Relaxed structures: Fd-3m LaPt2(110) on Fm-3m Au(110)

3 cells of LaPt2(110) on 11 of Au(110), with [1-12] along [3-3-2]; the film is strained by +0.9% and +0.9% in the plane and −0.7% along its normal. The learned potential PET-MAD placed the film on the substrate, for up to three pairs of terminations. DFT then relaxed up to 6 Å on each side of the interface, with the rest of the substrate held and the rest of the film rigid, and the same atoms of each slab alone.

The interface (88 Au, 30 La and 60 Pt atoms), relaxed in r2SCAN+rVV10:
178
Lattice="-8.722 -4.1116 0 5.8147 -12.3348 0 0 0 38.4" pbc="T T F"
Au -1.447 -14.394 6.954
Au -4.355 -10.283 6.954
Au -1.448 -10.283 6.954
Au 1.46 -10.283 6.954
Au 4.367 -10.283 6.954
Au -7.262 -6.171 6.954
Au -4.355 -6.171 6.954
Au -1.448 -6.171 6.954
Au 1.46 -6.171 6.954
Au -4.355 -2.059 6.954
Au -1.448 -2.059 6.954
Au -2.903 -12.338 8.213
Au 0.004 -12.338 8.213
Au 2.912 -12.338 8.213
Au -5.81 -8.227 8.213
Au -2.903 -8.227 8.213
Au 0.004 -8.227 8.213
Au 2.912 -8.227 8.213
Au -8.717 -4.115 8.213
Au -5.81 -4.115 8.213
Au -2.903 -4.115 8.213
Au 0.004 -4.115 8.213
Au -1.45 -14.392 9.797
Au -4.357 -10.28 9.797
Au -1.45 -10.28 9.797
Au 1.458 -10.28 9.797
Au 4.365 -10.28 9.797
Au -7.264 -6.169 9.797
Au -4.357 -6.169 9.797
Au -1.45 -6.169 9.797
Au 1.458 -6.169 9.797
Au -4.357 -2.057 9.797
Au -1.45 -2.057 9.797
Au -2.906 -12.334 11.211
Au 0.001 -12.334 11.211
Au 2.909 -12.334 11.211
Au -5.813 -8.223 11.211
Au -2.906 -8.223 11.211
Au 0.001 -8.223 11.211
Au 2.909 -8.223 11.211
Au -8.72 -4.111 11.211
Au -5.813 -4.111 11.211
Au -2.906 -4.111 11.211
Au 0.002 -4.111 11.211
Au -1.506 -14.419 12.561
Au 4.329 -10.271 12.638
Au 1.456 -10.228 12.646
Au -7.206 -6.151 12.619
Au -4.234 -2.088 12.615
Au -1.417 -2.033 12.614
Au -4.313 -10.18 12.722
Au -1.4 -10.179 12.702
Au -4.372 -6.175 12.715
Au -1.425 -6.204 12.694
Au 1.49 -6.173 12.709
Au -2.792 -16.353 14.012
Au -2.881 -4.117 14.035
Au -2.735 -12.122 14.059
Au 3.06 -8.168 14.087
Au 0.04 -4.117 14.062
Au 2.744 -12.195 14.216
Au -5.798 -8.252 14.234
Au -2.974 -8.181 14.254
Au -0.025 -8.163 14.285
Au -5.73 -3.843 14.321
Au 0 -13.253 14.382
Au 0.341 -10.78 15.091
Au -1.325 -1.811 15.322
Au 4.737 -10.107 15.358
Au -7.204 -6.06 15.387
Au 1.707 -6.322 15.636
Au -4.398 -6.043 15.65
Au -1.59 -6.153 15.652
Au -1.919 -9.921 16.155
Au -1.694 -12.924 16.554
Au -4.44 -11.165 16.622
Au -2.001 -15.984 16.742
Au 0.742 -14.469 16.655
Au -2.663 -3.62 16.741
Au 3.471 -12.097 16.922
La 2.021 -9.246 16.862
Au 0.232 -4.429 16.872
Au -3.778 -8.341 17.296
Au -0.118 -7.189 17.744
Au -6.287 -7.126 17.687
Au 0.511 -11.85 17.847
Au -0.398 -2.037 17.949
Au -4.856 -4.485 17.98
Au -3.852 -13.7 18.057
La 2.478 -5.753 18.847
La -2.46 -11.032 19.059
La -3.269 -1.634 19.218
La -0.957 -14.456 19.304
La -1.662 -4.895 19.285
Pt 5.144 -12.071 19.41
Pt 2.749 -10.805 19.414
Pt 0.32 -9.425 19.377
Pt -2.041 -8.043 19.493
Pt -4.357 -6.638 19.548
Pt -7.01 -5.156 19.52
Pt 0.541 -11.831 20.642
Pt 0.17 -6.988 20.637
Pt -3.711 -13.802 20.731
Pt -4.165 -9.066 20.734
Pt -4.726 -4.201 20.712
Pt -0.52 -2.152 20.696
La 2.245 -8.959 21.689
La -6.357 -7 21.723
Pt 0.85 -14.167 22.04
Pt 2.31 -5.932 22.03
Pt -0.174 -4.611 22.004
Pt -1.565 -12.818 22.058
La 3.464 -12.236 22.057
Pt -3.918 -11.403 22.06
La -1.228 -9.585 22.052
La -2.854 -6.454 22.12
La -7.636 -3.761 22.105
Pt -2.58 -3.233 22.069
Pt -3.758 -13.811 23.425
Pt 0.618 -11.755 23.381
Pt -4.274 -9.057 23.442
Pt 0.133 -6.974 23.39
Pt -4.753 -4.228 23.417
Pt -0.388 -2.216 23.409
La -0.854 -14.341 24.748
Pt 5.198 -12.118 24.746
La -2.318 -11.272 24.748
Pt 2.78 -10.751 24.747
Pt 0.352 -9.377 24.746
Pt -2.065 -8.01 24.747
La 3.023 -7.488 24.748
Pt -4.493 -6.636 24.746
Pt -6.911 -5.269 24.747
La -1.823 -4.747 24.748
La 1.558 -4.42 24.748
La -3.287 -1.678 24.748
Pt -3.764 -13.835 26.12
Pt 0.597 -11.772 26.117
Pt -4.248 -9.031 26.117
Pt 0.113 -6.982 26.12
Pt -4.733 -4.241 26.12
Pt -0.372 -2.179 26.117
Pt 0.841 -14.175 27.46
Pt -1.581 -12.804 27.466
La 3.461 -12.352 27.527
Pt -4.004 -11.433 27.46
La -1.384 -9.611 27.527
La 2.083 -9.14 27.529
La -6.23 -6.87 27.527
La -2.763 -6.399 27.529
Pt 2.296 -5.951 27.466
Pt -0.128 -4.581 27.46
La -7.609 -3.658 27.529
Pt -2.55 -3.21 27.466
Pt -3.747 -13.806 28.78
Pt 0.585 -11.807 28.783
Pt -4.261 -9.066 28.783
Pt 0.13 -6.953 28.78
Pt -4.716 -4.212 28.78
Pt -0.384 -2.213 28.783
Pt 5.189 -12.12 30.064
Pt 2.773 -10.741 30.069
Pt 0.343 -9.379 30.064
Pt -2.072 -8 30.069
Pt -4.502 -6.638 30.064
Pt -6.918 -5.259 30.069
La -0.986 -14.535 30.83
La 2.629 -13.801 30.82
La -2.217 -11.06 30.82
La 2.89 -7.682 30.83
La -1.955 -4.941 30.83
La 1.66 -4.207 30.82
Pt -3.667 -13.628 31.364
Pt 0.468 -11.966 31.368
Pt -4.377 -9.224 31.368
Pt 0.209 -6.775 31.364
Pt -4.637 -4.034 31.364
Pt -0.501 -2.372 31.368

The strained slab of Fd-3m LaPt2(110) alone (30 La and 60 Pt atoms), relaxed in r2SCAN+rVV10:
90
Lattice="-8.722 -4.1116 0 5.8147 -12.3348 0 0 0 25.6" pbc="T T F"
La -0.944 -14.531 6.814
La -2.179 -11.079 6.812
La 2.932 -7.679 6.814
La -1.913 -4.938 6.814
La 1.698 -4.227 6.812
La -3.148 -1.486 6.812
Pt 5.223 -12.123 7.21
Pt 2.801 -10.751 7.212
Pt 0.377 -9.382 7.21
Pt -2.045 -8.01 7.212
Pt -4.468 -6.641 7.21
Pt -6.89 -5.269 7.212
Pt -3.628 -13.647 7.948
Pt 0.509 -11.969 7.947
Pt -4.337 -9.227 7.947
Pt 0.249 -6.795 7.948
Pt -4.597 -4.053 7.948
Pt -0.46 -2.375 7.947
Pt 0.864 -14.178 9.48
Pt -1.559 -12.809 9.495
Pt -3.981 -11.437 9.48
Pt 2.317 -5.957 9.495
Pt -0.105 -4.584 9.48
Pt -2.528 -3.216 9.495
La 3.521 -12.305 9.644
La -1.325 -9.564 9.644
La 2.082 -9.203 9.644
La -6.17 -6.823 9.644
La -2.763 -6.462 9.644
La -7.609 -3.721 9.644
Pt -3.734 -13.817 10.863
Pt 0.616 -11.797 10.863
Pt -4.23 -9.056 10.863
Pt 0.143 -6.965 10.863
Pt -4.703 -4.224 10.863
Pt -0.353 -2.204 10.863
La -0.829 -14.345 12.245
Pt 5.222 -12.121 12.244
La -2.293 -11.276 12.246
Pt 2.805 -10.755 12.245
Pt 0.377 -9.38 12.244
Pt -2.041 -8.014 12.245
La 3.048 -7.492 12.245
Pt -4.469 -6.639 12.244
Pt -6.887 -5.273 12.245
La -1.798 -4.751 12.245
La 1.583 -4.423 12.246
La -3.263 -1.682 12.246
Pt -3.739 -13.838 13.618
Pt 0.622 -11.776 13.615
Pt -4.224 -9.035 13.615
Pt 0.137 -6.986 13.618
Pt -4.708 -4.245 13.618
Pt -0.347 -2.182 13.615
Pt 0.866 -14.178 14.958
Pt -1.556 -12.807 14.964
La 3.486 -12.356 15.025
Pt -3.98 -11.437 14.958
La -1.36 -9.615 15.025
La 2.107 -9.143 15.027
La -6.205 -6.874 15.025
La -2.739 -6.402 15.027
Pt 2.321 -5.955 14.964
Pt -0.103 -4.584 14.958
La -7.584 -3.661 15.027
Pt -2.525 -3.213 14.964
Pt -3.722 -13.809 16.278
Pt 0.609 -11.811 16.281
Pt -4.236 -9.07 16.281
Pt 0.154 -6.956 16.278
Pt -4.691 -4.215 16.278
Pt -0.36 -2.217 16.281
Pt 5.213 -12.123 17.562
Pt 2.798 -10.745 17.567
Pt 0.368 -9.382 17.562
Pt -2.048 -8.004 17.567
Pt -4.478 -6.641 17.562
Pt -6.893 -5.263 17.567
La -0.962 -14.539 18.328
La 2.653 -13.804 18.318
La -2.192 -11.063 18.318
La 2.915 -7.686 18.328
La -1.931 -4.945 18.328
La 1.684 -4.211 18.318
Pt -3.643 -13.631 18.862
Pt 0.493 -11.969 18.865
Pt -4.353 -9.228 18.865
Pt 0.234 -6.778 18.862
Pt -4.612 -4.037 18.862
Pt -0.476 -2.375 18.865

The interface (88 Au, 30 La and 60 Pt atoms), relaxed in r2SCAN+rVV10:
178
Lattice="-8.722 -4.1116 0 5.8147 -12.3348 0 0 0 38.4" pbc="T T F"
Au -1.447 -14.394 6.827
Au -4.355 -10.283 6.827
Au -1.448 -10.283 6.827
Au 1.46 -10.283 6.827
Au 4.367 -10.283 6.827
Au -7.262 -6.171 6.827
Au -4.355 -6.171 6.827
Au -1.448 -6.171 6.827
Au 1.46 -6.171 6.827
Au -4.355 -2.059 6.827
Au -1.448 -2.059 6.827
Au -2.903 -12.338 8.086
Au 0.004 -12.338 8.086
Au 2.912 -12.338 8.086
Au -5.81 -8.227 8.086
Au -2.903 -8.227 8.086
Au 0.004 -8.227 8.086
Au 2.912 -8.227 8.086
Au -8.717 -4.115 8.086
Au -5.81 -4.115 8.086
Au -2.903 -4.115 8.086
Au 0.004 -4.115 8.086
Au -1.45 -14.392 9.67
Au -4.357 -10.28 9.67
Au -1.45 -10.28 9.67
Au 1.458 -10.28 9.67
Au 4.365 -10.28 9.67
Au -7.264 -6.169 9.67
Au -4.357 -6.169 9.67
Au -1.45 -6.169 9.67
Au 1.458 -6.169 9.67
Au -4.357 -2.057 9.67
Au -1.45 -2.057 9.67
Au -2.906 -12.334 11.085
Au 0.001 -12.334 11.085
Au 2.909 -12.334 11.085
Au -5.813 -8.223 11.085
Au -2.906 -8.223 11.085
Au 0.001 -8.223 11.085
Au 2.909 -8.223 11.085
Au -8.72 -4.111 11.085
Au -5.813 -4.111 11.085
Au -2.906 -4.111 11.085
Au 0.002 -4.111 11.085
Au -1.471 -10.295 12.517
Au 4.428 -10.284 12.545
Au -4.312 -6.162 12.487
Au -1.431 -6.181 12.52
Au -7.331 -6.136 12.53
Au -1.361 -14.419 12.607
Au -4.366 -10.303 12.564
Au 1.501 -10.251 12.553
Au -1.505 -1.976 12.579
Au 1.467 -14.309 12.662
Au 1.445 -6.249 12.651
Au -5.864 -8.215 13.773
Au -2.883 -12.455 13.923
Au -3.01 -8.266 13.931
Au -5.703 -4.243 13.936
Au -0.034 -4.137 13.9
Au -0.074 -8.333 13.965
Au 3.084 -8.2 14.016
Au -2.882 -4.062 13.979
Au -2.846 -16.411 14.054
Au 0.004 -12.159 14.079
Au 3.062 -12.056 14.125
Au -1.78 -10.366 15.366
Au -1.508 -6.271 15.36
Au -4.34 -6.186 15.384
Au -1.432 -1.971 15.45
Au -1.052 -14.741 15.464
Au 1.625 -10.057 15.478
Au -7.267 -6.363 15.47
Au 1.545 -13.765 15.605
Au 1.411 -6.728 15.707
Au -4.489 -11.13 16.418
Au -5.773 -8.736 16.365
Au -2.452 -12.828 16.626
Au -0.087 -4.407 16.683
Au -3.134 -8.205 16.794
Au -3.223 -3.539 16.783
Au 3.96 -10.607 16.879
Au -0.354 -8.526 16.893
Au 0.069 -0.258 16.936
Au -5.744 -4.731 17.186
La 0.366 -11.786 17.661
Au 2.324 -8.437 17.901
Pt 2.968 -13.153 17.991
Au -2.519 -5.721 18.042
Au -1.356 -14.762 18.232
Pt -2.24 -10.415 18.175
Pt -6.94 -7.3 18.221
La 0.331 -6.196 19.135
La -0.956 -2.739 19.072
La -4.937 -9.559 19.204
La -3.434 -12.879 19.456
Pt 2.576 -10.688 19.534
La -4.515 -2.999 19.488
Pt 4.981 -11.991 19.558
Pt 0.07 -9.329 19.555
Pt -2.306 -7.954 19.599
Pt -4.709 -6.475 19.628
Pt -7.094 -5.053 19.67
Pt 2.321 -8.173 20.692
Pt 2.785 -13.073 20.796
Pt -2.427 -5.454 20.767
Pt -1.617 -15.026 20.917
Pt -2.122 -10.35 20.863
Pt -6.918 -7.553 20.859
La 0.685 -11.083 21.852
Pt 2.042 -5.852 22.126
La -0.147 -1.246 22.14
Pt -4.284 -11.33 22.183
La 4.12 -10.477 22.192
La -3.992 -8.103 22.156
La -0.547 -7.767 22.17
La -5.423 -4.999 22.178
Pt -0.343 -4.47 22.172
Pt -2.762 -3.122 22.166
Pt 0.594 -14.122 22.262
Pt -1.882 -12.723 22.287
Pt 2.797 -13.065 23.53
Pt 2.247 -8.295 23.463
Pt -2.537 -5.53 23.494
Pt -1.605 -15.128 23.561
Pt -2.089 -10.303 23.556
Pt -6.897 -7.603 23.553
La -3.514 -12.874 24.885
La -0.133 -12.547 24.886
Pt 4.965 -12.026 24.885
Pt 2.537 -10.651 24.884
La -4.979 -9.806 24.886
Pt 0.119 -9.285 24.885
Pt -2.309 -7.91 24.884
Pt -4.726 -6.544 24.885
La 0.362 -6.022 24.885
Pt -7.154 -5.169 24.884
La -4.483 -3.281 24.885
La -1.102 -2.953 24.886
Pt -1.579 -15.11 26.258
Pt 2.782 -13.047 26.254
Pt -2.063 -10.306 26.254
Pt 2.298 -8.257 26.258
Pt -6.909 -7.565 26.254
Pt -2.548 -5.516 26.258
La 0.826 -10.845 27.545
La -4.02 -8.104 27.545
La -0.143 -1.251 27.545
Pt 0.594 -14.092 27.634
Pt -1.823 -12.723 27.631
Pt -4.251 -11.351 27.634
La 4.272 -10.408 27.567
La -0.573 -7.667 27.567
Pt 2.054 -5.871 27.631
La -5.419 -4.926 27.567
Pt -0.375 -4.498 27.634
Pt -2.792 -3.13 27.631
Pt 2.768 -13.085 28.918
Pt -2.078 -10.344 28.918
Pt -6.923 -7.603 28.918
Pt -1.427 -14.839 29.313
Pt 2.45 -7.987 29.313
Pt -2.396 -5.246 29.313
Pt 5.001 -11.996 30.021
Pt 2.547 -10.608 30.018
Pt 0.155 -9.255 30.021
Pt -2.299 -7.867 30.018
Pt -4.691 -6.514 30.021
Pt -7.144 -5.126 30.018
La -3.64 -13.09 30.623
La -0.013 -12.331 30.638
La -4.859 -9.59 30.638
La 0.237 -6.238 30.623
La -4.609 -3.497 30.623
La -0.983 -2.737 30.638
Pt 2.564 -13.428 31.49
Pt -2.281 -10.687 31.49
Pt 1.595 -3.834 31.49

The strained slab of Fd-3m LaPt2(110) alone (30 La and 60 Pt atoms), relaxed in r2SCAN+rVV10:
90
Lattice="-8.722 -4.1116 0 5.8147 -12.3348 0 0 0 26.88" pbc="T T F"
La 0.624 -11.275 6.593
Pt 2.642 -13.12 7.082
Pt -2.013 -10.459 7.1
Pt 1.622 -3.766 7.106
La -0.996 -2.704 7.943
La -4.813 -9.585 7.95
La -3.072 -12.906 8.183
La 0.308 -6.067 8.15
La -4.71 -2.973 8.18
Pt 2.694 -10.502 8.438
Pt 5.015 -12.015 8.496
Pt 0.21 -9.145 8.455
Pt -2.281 -7.823 8.533
Pt -4.665 -6.462 8.527
Pt -7.148 -5.175 8.518
Pt 2.54 -7.957 9.242
Pt -2.402 -5.215 9.279
Pt -1.496 -15.019 9.53
Pt 2.783 -12.984 9.689
Pt -2.003 -10.266 9.706
Pt -6.839 -7.579 9.684
La 0.743 -11.047 10.722
Pt -4.209 -11.301 10.929
Pt 2.087 -5.861 10.939
Pt -0.327 -4.475 10.925
Pt -2.71 -3.072 10.915
Pt 0.631 -14.13 11.01
Pt -1.822 -12.734 11.001
La 4.207 -10.404 10.999
La -3.971 -8.115 10.991
La -0.51 -7.732 11.032
La -5.346 -4.981 10.973
La -0.109 -1.248 10.994
Pt 2.31 -8.299 12.231
Pt -2.521 -5.521 12.24
Pt -1.576 -15.136 12.303
Pt -6.88 -7.597 12.35
Pt 2.8 -13.073 12.363
Pt -2.047 -10.341 12.371
La -3.479 -12.871 13.679
La -0.098 -12.544 13.68
Pt 5 -12.023 13.679
Pt 2.572 -10.648 13.677
La -4.944 -9.803 13.68
Pt 0.154 -9.282 13.679
Pt -2.274 -7.907 13.677
Pt -4.691 -6.541 13.679
La 0.397 -6.019 13.679
Pt -7.119 -5.166 13.677
La -4.448 -3.278 13.679
La -1.067 -2.95 13.68
Pt 2.817 -13.044 15.048
Pt -2.028 -10.303 15.048
Pt -6.874 -7.562 15.048
Pt -1.544 -15.106 15.052
Pt 2.333 -8.254 15.052
Pt -2.513 -5.513 15.052
La 0.861 -10.842 16.339
La -3.985 -8.101 16.339
La -0.108 -1.248 16.339
Pt 0.629 -14.089 16.428
Pt -1.788 -12.72 16.425
Pt -4.216 -11.348 16.428
La 4.308 -10.405 16.361
La -0.538 -7.664 16.361
Pt 2.089 -5.867 16.425
La -5.384 -4.923 16.361
Pt -0.34 -4.495 16.428
Pt -2.757 -3.126 16.425
Pt 2.803 -13.082 17.712
Pt -2.042 -10.341 17.712
Pt -6.888 -7.6 17.712
Pt -1.392 -14.836 18.107
Pt 2.485 -7.984 18.107
Pt -2.361 -5.242 18.107
Pt 5.036 -11.993 18.815
Pt 2.582 -10.605 18.812
Pt 0.19 -9.252 18.815
Pt -2.264 -7.864 18.812
Pt -4.656 -6.511 18.815
Pt -7.109 -5.123 18.812
La -3.605 -13.087 19.417
La 0.022 -12.328 19.432
La -4.824 -9.587 19.432
La 0.272 -6.234 19.417
La -4.574 -3.493 19.417
La -0.948 -2.734 19.432
Pt 2.599 -13.425 20.284
Pt -2.246 -10.684 20.284
Pt 1.63 -3.831 20.284

The interface (88 Au, 30 La and 60 Pt atoms), relaxed in r2SCAN+rVV10:
178
Lattice="-8.722 -4.1116 0 5.8147 -12.3348 0 0 0 38.4" pbc="T T F"
Au -1.447 -14.394 7.092
Au -4.355 -10.283 7.092
Au -1.448 -10.283 7.092
Au 1.46 -10.283 7.092
Au 4.367 -10.283 7.092
Au -7.262 -6.171 7.092
Au -4.355 -6.171 7.092
Au -1.448 -6.171 7.092
Au 1.46 -6.171 7.092
Au -4.355 -2.059 7.092
Au -1.448 -2.059 7.092
Au -2.903 -12.338 8.351
Au 0.004 -12.338 8.351
Au 2.912 -12.338 8.351
Au -5.81 -8.227 8.351
Au -2.903 -8.227 8.351
Au 0.004 -8.227 8.351
Au 2.912 -8.227 8.351
Au -8.717 -4.115 8.351
Au -5.81 -4.115 8.351
Au -2.903 -4.115 8.351
Au 0.004 -4.115 8.351
Au -1.45 -14.392 9.934
Au -4.357 -10.28 9.934
Au -1.45 -10.28 9.934
Au 1.458 -10.28 9.934
Au 4.365 -10.28 9.934
Au -7.264 -6.169 9.934
Au -4.357 -6.169 9.934
Au -1.45 -6.169 9.934
Au 1.458 -6.169 9.934
Au -4.357 -2.057 9.934
Au -1.45 -2.057 9.934
Au -2.906 -12.334 11.349
Au 0.001 -12.334 11.349
Au 2.909 -12.334 11.349
Au -5.813 -8.223 11.349
Au -2.906 -8.223 11.349
Au 0.001 -8.223 11.349
Au 2.909 -8.223 11.349
Au -8.72 -4.111 11.349
Au -5.813 -4.111 11.349
Au -2.906 -4.111 11.349
Au 0.002 -4.111 11.349
Au 1.458 -6.119 12.695
Au -1.446 -14.463 12.825
Au -4.373 -10.274 12.835
Au -1.529 -10.303 12.848
Au 1.498 -10.287 12.79
Au 4.383 -10.331 12.823
Au -4.354 -6.177 12.834
Au -1.471 -6.154 12.845
Au -7.279 -6.093 12.847
Au -4.324 -2.093 12.786
Au -1.451 -2.009 12.86
Au 0.008 -12.324 14.081
Au -0.02 -8.279 14.066
Au -2.967 -12.513 14.246
Au 2.923 -8.209 14.244
Au 2.994 -12.306 14.259
Au -2.939 -8.265 14.332
Au -5.876 -8.098 14.273
Au -5.758 -4.145 14.311
Au -2.864 -4.14 14.318
Au -0.048 -3.939 14.252
Au 0.024 -0.054 14.466
Au 1.279 -6.115 15.367
Au -4.149 -2.056 15.575
Au -4.651 -10.222 15.716
Au 1.632 -10.156 15.698
Au -1.293 -14.548 15.767
Au -1.856 -10.632 15.799
Au -4.405 -6.176 15.807
Au -1.613 -6.196 15.789
Au 4.492 -10.354 15.908
Au -7.21 -5.919 16.065
Au -1.34 -2.052 16.162
Au -0.386 -8.557 16.682
Au 0.16 -12.251 16.752
Au -0.055 -4.258 17.109
Au 2.913 -12.372 17.169
Au -3.157 -8.604 17.331
Au 3.335 -8.208 17.373
Au -5.937 -7.927 17.365
Au -2.657 -12.834 17.529
Au -3.078 -4.651 17.624
Au 1.136 -6.582 17.935
Au -5.228 -2.757 17.9
La -8.45 -3.982 18.185
Pt -5.931 -5.339 18.737
Pt 3.835 -10.54 18.904
Pt -5.195 -9.908 19.027
La 1.069 -9.875 19.019
Pt -1.524 -2.844 18.959
Pt -1.193 -7.822 19.069
Pt -0.498 -12.583 19.211
La -2.48 -10.53 19.918
La -4.014 -7.228 19.911
La 1.066 -3.457 20.029
La 2.443 -13.197 20.087
Pt -3.847 -4.091 20.287
Pt -0.472 -15.172 20.403
Pt -2.849 -13.693 20.372
Pt 3.497 -8.2 20.378
Pt -1.423 -5.473 20.44
Pt 0.996 -6.896 20.566
Pt 3.584 -10.702 21.6
Pt -6.027 -5.293 21.552
Pt -5.505 -9.928 21.665
Pt -1.252 -7.962 21.686
Pt -1.712 -3.07 21.654
Pt -0.676 -12.794 21.752
La -2.359 -15.609 22.617
La 1.644 -8.648 22.803
La -3.146 -5.723 22.93
La -3.6 -12.236 22.951
Pt 1.455 -11.739 23.048
Pt -0.991 -10.372 23.02
Pt -3.381 -8.97 23.033
Pt -5.774 -7.599 23.018
La 0.309 -5.37 22.984
La -4.676 -2.631 22.955
Pt 0.5 -2.195 23.026
Pt 3.839 -13.114 23.061
Pt -0.721 -12.75 24.346
Pt 3.64 -10.701 24.35
Pt -5.567 -10.009 24.346
Pt -1.206 -7.96 24.35
Pt -6.052 -5.219 24.35
Pt -1.69 -3.156 24.346
Pt -0.482 -15.151 25.714
Pt -2.9 -13.785 25.715
La 2.189 -13.263 25.716
La -2.657 -10.522 25.716
La 0.724 -10.194 25.717
Pt 3.395 -8.299 25.714
La -4.121 -7.453 25.717
Pt 0.977 -6.932 25.715
Pt -1.451 -5.558 25.714
Pt -3.869 -4.191 25.715
La 1.22 -3.669 25.716
La -0.245 -0.6 25.717
Pt -0.701 -12.729 27.088
Pt 3.626 -10.724 27.088
Pt -5.547 -9.988 27.088
Pt -1.219 -7.983 27.088
Pt -6.065 -5.242 27.088
Pt -1.67 -3.136 27.088
La -2.188 -15.356 28.323
La -3.609 -12.217 28.324
La 1.689 -8.503 28.323
La -3.157 -5.762 28.323
La 0.267 -5.365 28.324
La -4.578 -2.624 28.324
Pt 3.892 -13.095 28.483
Pt 1.465 -11.735 28.487
Pt -0.953 -10.354 28.483
Pt -3.38 -8.993 28.487
Pt -5.799 -7.613 28.483
Pt 0.496 -2.141 28.487
Pt -0.59 -12.52 30.099
Pt 3.507 -10.94 30.112
Pt -5.436 -9.779 30.099
Pt -1.339 -8.199 30.112
Pt -6.184 -5.458 30.112
Pt -1.559 -2.926 30.099
Pt -0.473 -15.155 30.743
Pt -2.899 -13.793 30.746
Pt 3.403 -8.302 30.743
Pt 0.978 -6.94 30.746
Pt -1.442 -5.561 30.743
Pt -3.868 -4.199 30.746
La 2.087 -13.432 31.219
La -2.758 -10.691 31.219
La 0.826 -10.01 31.226
La -4.02 -7.269 31.226
La 1.118 -3.838 31.219
La -0.143 -0.417 31.226

The strained slab of Fd-3m LaPt2(110) alone (30 La and 60 Pt atoms), relaxed in r2SCAN+rVV10:
90
Lattice="-8.722 -4.1116 0 5.8147 -12.3348 0 0 0 25.6" pbc="T T F"
La 1.02 -9.632 6.532
La -3.826 -6.891 6.544
La -8.673 -4.15 6.539
Pt 3.655 -10.627 6.842
Pt -1.188 -7.888 6.842
Pt -6.037 -5.146 6.842
Pt -0.378 -12.123 6.992
Pt -5.225 -9.383 6.994
Pt -1.35 -2.531 6.993
La 2.288 -13.069 7.902
La -2.554 -10.33 7.902
La 1.319 -3.477 7.902
Pt -0.44 -15.067 8.216
Pt -2.863 -13.688 8.213
Pt 3.437 -8.215 8.217
Pt 1.014 -6.835 8.213
Pt -1.409 -5.473 8.216
Pt -3.832 -4.094 8.213
Pt -0.704 -12.729 9.521
Pt 3.642 -10.693 9.478
Pt -5.549 -9.988 9.522
Pt -1.205 -7.95 9.478
Pt -6.049 -5.21 9.478
Pt -1.673 -3.135 9.522
La -2.28 -15.5 10.555
La 1.595 -8.649 10.553
La -3.248 -5.905 10.557
La -3.626 -12.232 10.789
La 0.253 -5.38 10.789
La -4.594 -2.638 10.789
Pt 3.859 -13.116 10.86
Pt 1.453 -11.758 10.864
Pt -0.988 -10.375 10.859
Pt -3.392 -9.016 10.863
Pt -5.832 -7.634 10.859
Pt 0.485 -2.165 10.863
Pt -0.731 -12.76 12.168
Pt 3.63 -10.711 12.172
Pt -5.576 -10.019 12.168
Pt -1.215 -7.97 12.172
Pt -6.061 -5.229 12.172
Pt -1.7 -3.166 12.168
Pt -0.491 -15.161 13.536
Pt -2.909 -13.795 13.538
La 2.179 -13.273 13.538
La -2.666 -10.532 13.538
La 0.715 -10.204 13.539
Pt 3.385 -8.309 13.536
La -4.131 -7.463 13.539
Pt 0.967 -6.942 13.538
Pt -1.461 -5.568 13.536
Pt -3.878 -4.201 13.538
La 1.21 -3.679 13.538
La -0.254 -0.61 13.539
Pt -0.711 -12.739 14.911
Pt 3.617 -10.734 14.91
Pt -5.556 -9.998 14.911
Pt -1.228 -7.993 14.91
Pt -6.074 -5.252 14.91
Pt -1.68 -3.146 14.911
La -2.197 -15.366 16.145
La -3.619 -12.227 16.146
La 1.679 -8.513 16.145
La -3.166 -5.772 16.145
La 0.258 -5.375 16.146
La -4.588 -2.634 16.146
Pt 3.883 -13.105 16.305
Pt 1.456 -11.744 16.309
Pt -0.963 -10.364 16.305
Pt -3.39 -9.003 16.309
Pt -5.808 -7.623 16.305
Pt 0.486 -2.151 16.309
Pt -0.6 -12.53 17.921
Pt 3.498 -10.95 17.935
Pt -5.445 -9.789 17.921
Pt -1.348 -8.209 17.935
Pt -6.194 -5.468 17.935
Pt -1.569 -2.936 17.921
Pt -0.483 -15.164 18.565
Pt -2.908 -13.803 18.569
Pt 3.394 -8.312 18.565
Pt 0.968 -6.95 18.569
Pt -1.452 -5.571 18.565
Pt -3.877 -4.209 18.569
La 2.078 -13.442 19.041
La -2.768 -10.701 19.041
La 0.816 -10.02 19.048
La -4.029 -7.279 19.048
La 1.109 -3.848 19.041
La -0.153 -0.427 19.048
